Relaxed crystal structures

HfBe12 (I4/mmm), relaxed in r2SCAN+rVV10:
{"group": "I4/mmm", "cell": {"a": 7.442, "c": 4.181}, "sites": [["Hf", "2a", 0, 0, 0], ["Be", "8f", 0.25, 0.25, 0.25], ["Be", "8i", 0.3541, 0, 0], ["Be", "8j", 0.277, 0.5, 0]]}

TiBe12 (I4/mmm), relaxed in r2SCAN+rVV10:
{"group": "I4/mmm", "cell": {"a": 7.326, "c": 4.136}, "sites": [["Ti", "2a", 0, 0, 0], ["Be", "8f", 0.25, 0.25, 0.25], ["Be", "8i", 0.3515, 0, 0], ["Be", "8j", 0.2828, 0.5, 0]]}

MnBe12 (I4/mmm), relaxed in r2SCAN+rVV10:
{"group": "I4/mmm", "cell": {"a": 7.206, "c": 4.115}, "sites": [["Mn", "2a", 0, 0, 0], ["Be", "8f", 0.25, 0.25, 0.25], ["Be", "8i", 0.3482, 0, 0], ["Be", "8j", 0.2857, 0.5, 0]]}

MnNi3Be4 (I4/mmm), relaxed in r2SCAN+rVV10:
{"group": "I4/mmm", "cell": {"a": 3.706, "c": 10.525}, "sites": [["Mn", "2a", 0, 0, 0], ["Ni", "2b", 0, 0, 0.5], ["Ni", "4e", 0, 0, 0.2496], ["Be", "8g", 0, 0.5, 0.133]]}

MnNi3Be4 (I4/mmm), relaxed in PBEsol:
{"group": "I4/mmm", "cell": {"a": 3.673, "c": 10.477}, "sites": [["Mn", "2a", 0, 0, 0], ["Ni", "2b", 0, 0, 0.5], ["Ni", "4e", 0, 0, 0.2492], ["Be", "8g", 0, 0.5, 0.1294]]}

TiMnNi2Be4 (I4/mmm), relaxed in r2SCAN+rVV10:
{"group": "I4/mmm", "cell": {"a": 3.733, "c": 11.494}, "sites": [["Mn", "2a", 0, 0, 0], ["Ti", "2b", 0, 0, 0.5], ["Ni", "4e", 0, 0, 0.2473], ["Be", "8g", 0, 0.5, 0.1458]]}

MnNiBe2 (P4/mmm), relaxed in r2SCAN+rVV10:
{"group": "P4/mmm", "cell": {"a": 2.675, "c": 5.369}, "sites": [["Mn", "1a", 0, 0, 0], ["Ni", "1b", 0, 0, 0.5], ["Be", "2h", 0.5, 0.5, 0.2823]]}

Mn3Ni5Be8 (I4/mmm), relaxed in r2SCAN+rVV10:
{"group": "I4/mmm", "cell": {"a": 5.252, "c": 10.902}, "sites": [["Ni", "2a", 0, 0, 0], ["Mn", "2b", 0, 0, 0.5], ["Mn", "4c", 0, 0.5, 0], ["Ni", "4d", 0, 0.5, 0.25], ["Ni", "4e", 0, 0, 0.2705], ["Be", "16m", 0.2285, 0.2285, 0.1389]]}

Mn3Ni5Be8 (I4/mmm), relaxed in r2SCAN+rVV10:
{"group": "I4/mmm", "cell": {"a": 3.716, "c": 21.264}, "sites": [["Mn", "2a", 0, 0, 0], ["Ni", "2b", 0, 0, 0.5], ["Mn", "4e", 0, 0, 0.251], ["Ni", "4e", 0, 0, 0.1237], ["Ni", "4e", 0, 0, 0.3765], ["Be", "8g", 0, 0.5, 0.066], ["Be", "8g", 0, 0.5, 0.1814]]}

VBe12 (I4/mmm), relaxed in r2SCAN+rVV10:
{"group": "I4/mmm", "cell": {"a": 7.209, "c": 4.136}, "sites": [["V", "2a", 0, 0, 0], ["Be", "8f", 0.25, 0.25, 0.25], ["Be", "8i", 0.3488, 0, 0], ["Be", "8j", 0.2885, 0.5, 0]]}

V3Ni5Be8 (I4/mmm), relaxed in r2SCAN+rVV10:
{"group": "I4/mmm", "cell": {"a": 3.663, "c": 22.562}, "sites": [["V", "2a", 0, 0, 0], ["Ni", "2b", 0, 0, 0.5], ["V", "4e", 0, 0, 0.251], ["Ni", "4e", 0, 0, 0.1219], ["Ni", "4e", 0, 0, 0.3788], ["Be", "8g", 0, 0.5, 0.0663], ["Be", "8g", 0, 0.5, 0.1767]]}

MnNi3Be4 (R-3m), relaxed in r2SCAN+rVV10:
{"group": "R-3m", "cell": {"a": 3.708, "c": 18.214}, "sites": [["Mn", "3a", 0, 0, 0], ["Ni", "3b", 0, 0, 0.5], ["Ni", "6c", 0, 0, 0.2514], ["Be", "6c", 0, 0, 0.13], ["Be", "6c", 0, 0, 0.3799]]}

MnNi3Be4 (P4/mmm), relaxed in r2SCAN+rVV10:
{"group": "P4/mmm", "cell": {"a": 3.702, "c": 5.276}, "sites": [["Mn", "1a", 0, 0, 0], ["Ni", "1c", 0.5, 0.5, 0], ["Ni", "1b", 0, 0, 0.5], ["Ni", "1d", 0.5, 0.5, 0.5], ["Be", "4i", 0, 0.5, 0.2666]]}
